Relaxed crystal structures

Ba6P2NCl3 (C2/m), relaxed in r2SCAN:
{"group": "C2/m", "cell": {"a": 23.205, "b": 4.488, "c": 8.056, "beta": 109.22}, "sites": [["Ba", "4i", 0.0769, 0, 0.8], ["Ba", "4i", 0.2511, 0, 0.2325], ["Ba", "4i", 0.4296, 0, 0.7951], ["P", "4i", 0.335, 0, 0.9917], ["N", "2a", 0, 0, 0], ["Cl", "2d", 0, 0.5, 0.5], ["Cl", "4i", 0.1594, 0, 0.4924]]}

Ba3PCl3 (Pm-3m), relaxed in r2SCAN:
{"group": "Pm-3m", "cell": {"a": 6.398}, "sites": [["P", "1a", 0, 0, 0], ["Ba", "3d", 0.5, 0, 0], ["Cl", "3c", 0, 0.5, 0.5]]}

BaHgPF (P4/nmm), relaxed in r2SCAN:
{"group": "P4/nmm", "origin": 2, "cell": {"a": 4.391, "c": 9.337}, "sites": [["Ba", "2c", 0.25, 0.25, 0.159], ["Hg", "2b", 0.75, 0.25, 0.5], ["P", "2c", 0.25, 0.25, 0.6753], ["F", "2a", 0.75, 0.25, 0]]}

NaBaP (P-62m), relaxed in r2SCAN:
{"group": "P-62m", "cell": {"a": 7.95, "c": 4.683}, "sites": [["Ba", "3g", 0.5865, 0, 0.5], ["Na", "3f", 0.2412, 0, 0], ["P", "1b", 0, 0, 0.5], ["P", "2c", "1/3", "2/3", 0]]}

Ba2SnP2F2 (P-4m2), relaxed in BEEF-vdW:
{"group": "P-4m2", "cell": {"a": 4.198, "c": 9.845}, "sites": [["Ba", "2g", 0, 0.5, 0.1656], ["Sn", "1d", 0, 0, 0.5], ["P", "2g", 0, 0.5, 0.6602], ["F", "1a", 0, 0, 0], ["F", "1b", 0.5, 0.5, 0]]}

BaAgP (P63/mmc), relaxed in BEEF-vdW:
{"group": "P6_3/mmc", "cell": {"a": 4.57, "c": 8.937}, "sites": [["Ba", "2a", 0, 0, 0], ["Ag", "2d", "1/3", "2/3", 0.75], ["P", "2c", "1/3", "2/3", 0.25]]}

AgBa2PF2 (P63/mmc), relaxed in BEEF-vdW:
{"group": "P6_3/mmc", "cell": {"a": 4.502, "c": 16.467}, "sites": [["Ba", "4f", "1/3", "2/3", 0.1119], ["F", "4f", "1/3", "2/3", 0.9466], ["Ag", "2d", "1/3", "2/3", 0.75], ["P", "2b", 0, 0, 0.25]]}

AgBa2PF2 (P63/mmc), relaxed in r2SCAN:
{"group": "P6_3/mmc", "cell": {"a": 4.44, "c": 16.234}, "sites": [["Ba", "4f", "1/3", "2/3", 0.1109], ["F", "4f", "1/3", "2/3", 0.9464], ["Ag", "2d", "1/3", "2/3", 0.75], ["P", "2b", 0, 0, 0.25]]}

Ba2AgPS (P63/mmc), relaxed in BEEF-vdW:
{"group": "P6_3/mmc", "cell": {"a": 4.565, "c": 16.425}, "sites": [["Ba", "4f", "1/3", "2/3", 0.1134], ["S", "2a", 0, 0, 0], ["P", "2d", "1/3", "2/3", 0.75], ["Ag", "2b", 0, 0, 0.25]]}

Ba2AgPH2 (P63/mmc), relaxed in r2SCAN:
{"group": "P6_3/mmc", "cell": {"a": 4.488, "c": 16.227}, "sites": [["Ba", "4f", "1/3", "2/3", 0.113], ["H", "4f", "1/3", "2/3", 0.9442], ["Ag", "2d", "1/3", "2/3", 0.75], ["P", "2b", 0, 0, 0.25]]}

AgBa2PF2 (P63/mmc), relaxed in BEEF-vdW:
{"group": "P6_3/mmc", "cell": {"a": 4.437, "c": 17.076}, "sites": [["Ba", "4f", "1/3", "2/3", 0.1108], ["F", "4f", "1/3", "2/3", 0.9523], ["P", "2d", "1/3", "2/3", 0.75], ["Ag", "2b", 0, 0, 0.25]]}

Ba2AuPF2 (P63/mmc), relaxed in r2SCAN:
{"group": "P6_3/mmc", "cell": {"a": 4.386, "c": 16.493}, "sites": [["Ba", "4f", "1/3", "2/3", 0.1106], ["F", "4f", "1/3", "2/3", 0.9484], ["Au", "2d", "1/3", "2/3", 0.75], ["P", "2b", 0, 0, 0.25]]}
